Relaxed structures from a DFT study of one Fe atom on free-standing graphene with a six-atom hole (one ring) whose 6 rim atoms each carry one H

They can include metastable forms and reference structures, such as a clean host or a free molecule. Learned potentials proposed many of the starting structures, and made any amorphous part.

A slab (C66FeH6, net moment 2 μB), relaxed in r2SCAN+rVV10:
73
Lattice="14.7285 0 0 -7.3642 12.7552 0 0 0 14" pbc="T T F"
H 13.083 0.883 5.936
H 0.057 1.865 5.939
C 12.254 2.846 6.322
C -1.229 3.564 6.323
C 12.252 1.423 6.37
C 0.004 2.855 6.374
C 11.034 0.71 6.513
C 1.231 3.553 6.517
C 11.03 3.551 6.479
C -1.229 4.977 6.48
C 11.04 4.969 6.534
C -2.46 5.678 6.534
C 8.587 0.704 6.631
C 9.819 1.413 6.575
C 2.47 2.838 6.59
C 7.365 2.838 6.646
C 9.817 2.838 6.556
C 8.589 3.545 6.614
C 3.692 3.55 6.626
C 1.229 4.957 6.577
C 3.686 4.967 6.637
C 8.589 4.96 6.629
C -0.003 5.671 6.558
C 2.459 5.67 6.632
C 9.818 5.672 6.611
C -2.458 7.087 6.612
C -0.003 7.088 6.615
C -1.227 7.796 6.63
C 1.223 7.795 6.647
C 2.442 11.332 6.624
C 1.218 12.045 6.636
C 3.67 12.034 6.586
C 3.68 0.725 6.699
C 6.141 0.709 6.675
H 1.559 0.922 6.701
C 2.499 1.448 6.659
C 4.914 1.423 6.674
C 7.364 1.414 6.652
C 4.913 2.837 6.655
C 6.144 3.546 6.657
C 6.141 4.961 6.662
C 4.911 5.673 6.663
C 7.364 5.665 6.665
C 2.456 7.084 6.653
C 4.907 7.083 6.681
C 7.363 7.085 6.698
C 9.821 7.084 6.665
C -3.683 7.791 6.666
C 3.678 7.791 6.674
C 6.137 7.789 6.709
C 8.59 7.79 6.713
C -3.679 9.21 6.714
C -1.226 9.209 6.666
C 1.22 9.206 6.657
C 3.674 9.21 6.672
C 6.146 9.205 6.74
C -2.455 9.92 6.7
C -0.004 9.916 6.662
C 2.449 9.918 6.653
C 4.895 9.93 6.696
C -2.452 11.334 6.71
C -0.006 11.338 6.663
C 4.859 11.314 6.654
H 5.785 11.864 6.692
C -3.682 12.034 6.742
C -1.225 12.046 6.683
C 8.581 9.202 6.768
C -4.898 9.924 6.768
C 7.362 9.864 6.79
H 7.36 10.939 6.841
C -4.861 11.311 6.791
H -5.791 11.85 6.839
Fe 13.46 2.194 8.065

A slab (C66FeH6, net moment 2 μB), relaxed in r2SCAN+rVV10:
73
Lattice="14.7285 0 0 -7.3642 12.7552 0 0 0 14" pbc="T T F"
H 13.15 0.912 5.812
C 12.261 1.425 6.149
C 3.686 0.722 6.235
C 6.142 0.708 6.225
C 8.584 0.705 6.212
C 11.033 0.708 6.178
H 1.573 0.909 6.219
C 2.505 1.447 6.228
C 4.915 1.421 6.231
C 7.363 1.415 6.223
C 9.812 1.418 6.207
C 2.47 2.832 6.223
C 4.912 2.835 6.229
C 7.363 2.837 6.226
C 9.814 2.837 6.212
C 12.267 2.846 6.18
C 0.001 2.892 6.216
C 3.69 3.546 6.223
C 6.143 3.545 6.228
C 8.589 3.544 6.222
C 11.042 3.548 6.208
C -1.216 3.561 6.181
C 1.218 3.553 6.21
C -1.225 4.974 6.182
C 1.228 4.968 6.193
C 3.685 4.965 6.212
C 6.14 4.958 6.225
C 8.589 4.959 6.226
C 11.045 4.968 6.212
C -2.457 5.676 6.195
C 0.002 5.674 6.186
C 2.459 5.673 6.198
C 4.909 5.669 6.217
C 7.365 5.662 6.227
C 9.82 5.67 6.223
C -2.457 7.088 6.2
C 0 7.093 6.187
C 2.457 7.085 6.191
C 4.907 7.081 6.211
C 7.365 7.083 6.228
C 9.822 7.082 6.224
C -3.68 7.79 6.215
C -1.225 7.798 6.193
C 1.224 7.796 6.187
C 3.681 7.789 6.197
C 6.137 7.786 6.221
C 8.591 7.787 6.23
C -3.676 9.21 6.22
C -1.224 9.21 6.199
C 1.221 9.208 6.187
C 3.676 9.207 6.191
C 6.146 9.2 6.22
C 8.582 9.201 6.234
C -4.896 9.924 6.236
C -2.454 9.92 6.213
C -0.001 9.916 6.193
C 2.451 9.916 6.184
C 4.896 9.923 6.206
C 7.364 9.862 6.226
H 7.363 10.938 6.217
C -2.45 11.334 6.22
C -0.003 11.338 6.2
C 2.444 11.329 6.18
C 4.86 11.308 6.21
C -3.679 12.033 6.237
C -1.223 12.047 6.215
C 1.22 12.045 6.194
C 3.672 12.027 6.178
H -0.004 1.816 6.263
C -4.86 11.309 6.251
H -5.792 11.847 6.276
H 5.79 11.85 6.254
Fe 12.122 1.496 8.188

A slab (C66FeH6, net moment 2 μB), relaxed in r2SCAN+rVV10:
73
Lattice="14.7285 0 0 -7.3642 12.7552 0 0 0 14" pbc="T T F"
H 13.167 0.98 6.044
H 5.802 11.776 6.041
C 11.055 0.713 6.419
C 3.691 12.043 6.419
C 9.834 1.422 6.538
C 12.281 1.438 6.492
C 2.469 11.334 6.538
C 4.917 11.317 6.491
C 8.61 0.708 6.58
C 7.389 1.416 6.637
C 7.392 2.834 6.646
C 9.844 2.833 6.59
C 12.294 2.854 6.56
C 8.618 3.541 6.632
C 11.078 3.549 6.599
C -1.194 3.565 6.61
C -1.2 4.979 6.633
C 11.076 4.97 6.637
C -2.43 5.68 6.641
C 4.934 7.075 6.64
C 3.712 7.786 6.637
C 6.164 7.777 6.631
C 1.254 9.214 6.631
C 3.714 9.207 6.597
C 6.17 9.19 6.607
C 0.028 9.921 6.646
C 2.48 9.923 6.59
C 4.931 9.901 6.558
C 0.025 11.34 6.637
C 1.246 12.047 6.58
C 6.167 0.707 6.68
C 4.94 1.419 6.716
H 0.014 1.817 6.711
C 2.493 2.829 6.735
C 4.938 2.834 6.701
C 0.024 2.894 6.668
C 3.715 3.544 6.707
C 6.168 3.542 6.672
C 1.24 3.553 6.697
C 1.253 4.97 6.673
C 3.712 4.961 6.68
C 6.167 4.953 6.664
C 8.618 4.957 6.651
C 0.029 5.677 6.656
C 2.484 5.673 6.673
C 4.935 5.662 6.663
C 7.395 5.658 6.658
C 9.849 5.671 6.654
C -2.429 7.094 6.663
C 0.03 7.097 6.659
C 2.485 7.084 6.654
C 7.393 7.078 6.654
C 9.848 7.082 6.671
C -3.652 7.794 6.679
C -1.197 7.803 6.664
C 1.254 7.799 6.651
C 8.617 7.786 6.671
C -3.649 9.212 6.705
C -1.196 9.213 6.672
C 8.604 9.203 6.695
C -4.871 9.926 6.733
C -2.426 9.922 6.7
C 7.389 9.861 6.664
H 7.379 10.938 6.706
C -2.424 11.336 6.715
C -1.197 12.048 6.679
C 3.712 0.721 6.761
H 1.596 0.91 6.821
C 2.528 1.447 6.778
C -4.836 11.308 6.777
H -5.768 11.845 6.821
C -3.653 12.034 6.76
Fe 12.719 -0.001 7.959

A slab (C66FeH6, net moment 2 μB), relaxed in r2SCAN+rVV10:
73
Lattice="14.7285 0 0 -7.3642 12.7552 0 0 0 14" pbc="T T F"
H 13.091 0.875 6.041
H 0.061 1.855 6.046
C 12.267 2.836 6.421
C -1.227 3.549 6.423
C 12.251 1.412 6.49
C 0.014 2.849 6.497
C 11.042 3.54 6.54
C -1.224 4.962 6.542
C 8.59 0.69 6.64
C 11.032 0.693 6.558
C 9.822 1.399 6.599
C 2.482 2.829 6.617
C 9.825 2.825 6.592
C 1.247 3.546 6.566
C 3.704 3.54 6.64
C 8.599 3.533 6.635
C 1.241 4.947 6.604
C 3.696 4.957 6.647
C 11.048 4.957 6.584
C -2.454 5.665 6.585
C 0.004 5.658 6.595
C 2.47 5.66 6.643
C 9.825 5.66 6.642
C -2.452 7.076 6.643
C 0.004 7.073 6.636
C 2.445 11.317 6.634
C 1.222 12.031 6.644
C 3.672 12.019 6.608
C 3.689 0.714 6.709
C 6.147 0.697 6.68
H 1.573 0.908 6.724
C 2.51 1.438 6.679
C 4.922 1.411 6.681
C 7.37 1.402 6.659
C 4.923 2.826 6.663
C 7.373 2.825 6.656
C 6.154 3.534 6.664
C 8.598 4.948 6.651
C 6.15 4.95 6.669
C 4.921 5.662 6.668
C 7.373 5.654 6.677
C 2.464 7.073 6.659
C 4.916 7.072 6.684
C 7.371 7.074 6.706
C 9.827 7.073 6.686
C -3.676 7.78 6.687
C -1.221 7.782 6.652
C 1.23 7.782 6.656
C 3.686 7.779 6.676
C 6.145 7.778 6.711
C 8.597 7.779 6.723
C -3.673 9.198 6.726
C -1.22 9.196 6.679
C 1.225 9.192 6.662
C 3.679 9.197 6.675
C 6.153 9.194 6.739
C -2.449 9.908 6.709
C 0.001 9.903 6.669
C 2.454 9.903 6.658
C 4.9 9.917 6.698
C -2.446 11.322 6.716
C -0.001 11.324 6.668
C 4.862 11.299 6.665
H 5.79 11.846 6.703
C -3.675 12.022 6.747
C -1.22 12.033 6.688
C 8.588 9.192 6.771
C -4.892 9.913 6.773
C 7.368 9.854 6.787
H 7.366 10.93 6.834
C -4.855 11.301 6.793
H -5.786 11.84 6.839
Fe 13.716 1.749 7.959

A slab (C66FeH6), relaxed in r2SCAN+rVV10:
73
Lattice="14.7285 0 0 -7.3642 12.7552 0 0 0 14" pbc="T T F"
H 1.544 1.007 6.042
H -5.82 11.802 6.042
C 3.655 0.739 6.42
C -3.709 12.069 6.419
C 4.877 1.448 6.54
C 2.429 1.464 6.493
C -4.935 11.343 6.491
C -2.487 11.36 6.539
C 6.101 0.735 6.584
C 7.322 1.442 6.643
C 2.416 2.88 6.562
C 4.866 2.859 6.593
C 1.177 3.591 6.614
C 3.632 3.575 6.602
C 6.092 3.567 6.636
C 1.182 5.005 6.639
C 3.635 4.996 6.642
C 2.412 5.707 6.647
C 9.777 7.101 6.645
C -3.729 7.812 6.641
C 8.547 7.803 6.637
C -3.732 9.233 6.6
C -1.272 9.241 6.635
C 8.541 9.217 6.612
C -4.948 9.928 6.56
C -2.498 9.949 6.592
C -0.042 11.366 6.643
C -1.263 12.074 6.584
C 8.544 0.734 6.689
C 9.77 1.446 6.728
H -0.032 1.844 6.715
C -0.042 2.92 6.674
C 7.318 2.861 6.653
C 9.773 2.86 6.71
C 12.217 2.856 6.747
C -1.258 3.579 6.706
C 8.542 3.569 6.68
C 10.996 3.57 6.717
C -1.271 4.996 6.681
C 6.092 4.983 6.657
C 8.544 4.979 6.671
C 10.999 4.988 6.688
C -2.502 5.699 6.68
C -0.046 5.704 6.662
C 4.861 5.698 6.66
C 7.316 5.684 6.664
C 9.776 5.688 6.669
C -2.503 7.111 6.659
C -0.048 7.124 6.664
C 2.411 7.12 6.67
C 4.862 7.109 6.679
C 7.318 7.104 6.661
C -1.271 7.825 6.656
C 1.18 7.829 6.671
C 3.635 7.821 6.688
C 6.094 7.812 6.68
C 1.178 9.24 6.679
C 3.632 9.238 6.716
C 6.106 9.229 6.705
C -0.046 9.947 6.652
C 2.409 9.948 6.71
C 7.323 9.888 6.673
C 4.854 9.953 6.746
H 7.332 10.964 6.714
C 2.406 11.362 6.727
C 1.18 12.075 6.688
C 10.999 0.748 6.776
H 13.115 0.937 6.841
C 12.182 1.473 6.795
C 4.818 11.335 6.794
H 5.751 11.872 6.841
C 3.635 12.061 6.776
Fe 1.99 0.026 7.958

A slab (C66H6), relaxed in r2SCAN+rVV10:
72
Lattice="14.7285 0 0 -7.3642 12.7552 0 0 0 14" pbc="T T F"
C 3.698 0.717 6.999
C 6.154 0.703 7.014
C 8.597 0.703 7.023
C 11.053 0.717 7.026
H 1.584 0.904 6.995
H 13.166 0.903 7.041
C 2.516 1.442 7.002
C 4.926 1.416 7.01
C 7.375 1.41 7.021
C 9.824 1.416 7.026
C 12.234 1.441 7.034
H 0.011 1.812 7.039
C 2.48 2.826 7.016
C 4.923 2.831 7.017
C 7.375 2.833 7.022
C 9.828 2.83 7.027
C 12.271 2.826 7.034
C 0.011 2.888 7.033
C -1.207 3.549 7.034
C 1.229 3.549 7.025
C 3.7 3.541 7.018
C 6.153 3.541 7.02
C 8.597 3.541 7.024
C 11.05 3.541 7.029
C -1.216 4.963 7.029
C 1.238 4.963 7.025
C 3.695 4.96 7.021
C 6.151 4.953 7.018
C 8.599 4.953 7.019
C 11.055 4.961 7.025
C -2.447 5.669 7.025
C 0.011 5.666 7.027
C 2.469 5.669 7.022
C 4.919 5.665 7.018
C 7.375 5.658 7.014
C 9.832 5.665 7.018
C -2.446 7.08 7.017
C 0.011 7.087 7.024
C 2.467 7.08 7.021
C 4.917 7.076 7.012
C 7.375 7.079 7.004
C 9.833 7.076 7.007
C -3.669 7.784 7.006
C -1.213 7.792 7.019
C 1.235 7.792 7.022
C 3.691 7.785 7.014
C 6.148 7.782 7.002
C 8.602 7.782 6.997
C -3.665 9.204 6.996
C -1.212 9.204 7.014
C 1.233 9.204 7.02
C 3.686 9.204 7.011
C 6.157 9.196 6.99
C 8.593 9.196 6.981
C -4.885 9.919 6.981
C -2.442 9.915 7.003
C 0.011 9.912 7.018
C 2.463 9.914 7.017
C 4.906 9.919 7
C 7.375 9.857 6.975
H 7.375 10.933 6.96
C -4.848 11.304 6.974
C -2.438 11.329 7.001
C 0.011 11.335 7.018
C 2.46 11.329 7.019
C 4.87 11.303 7.004
H -5.78 11.842 6.959
H 5.802 11.842 6.996
C -3.667 12.028 6.989
C -1.211 12.042 7.012
C 1.232 12.042 7.021
C 3.688 12.028 7.017
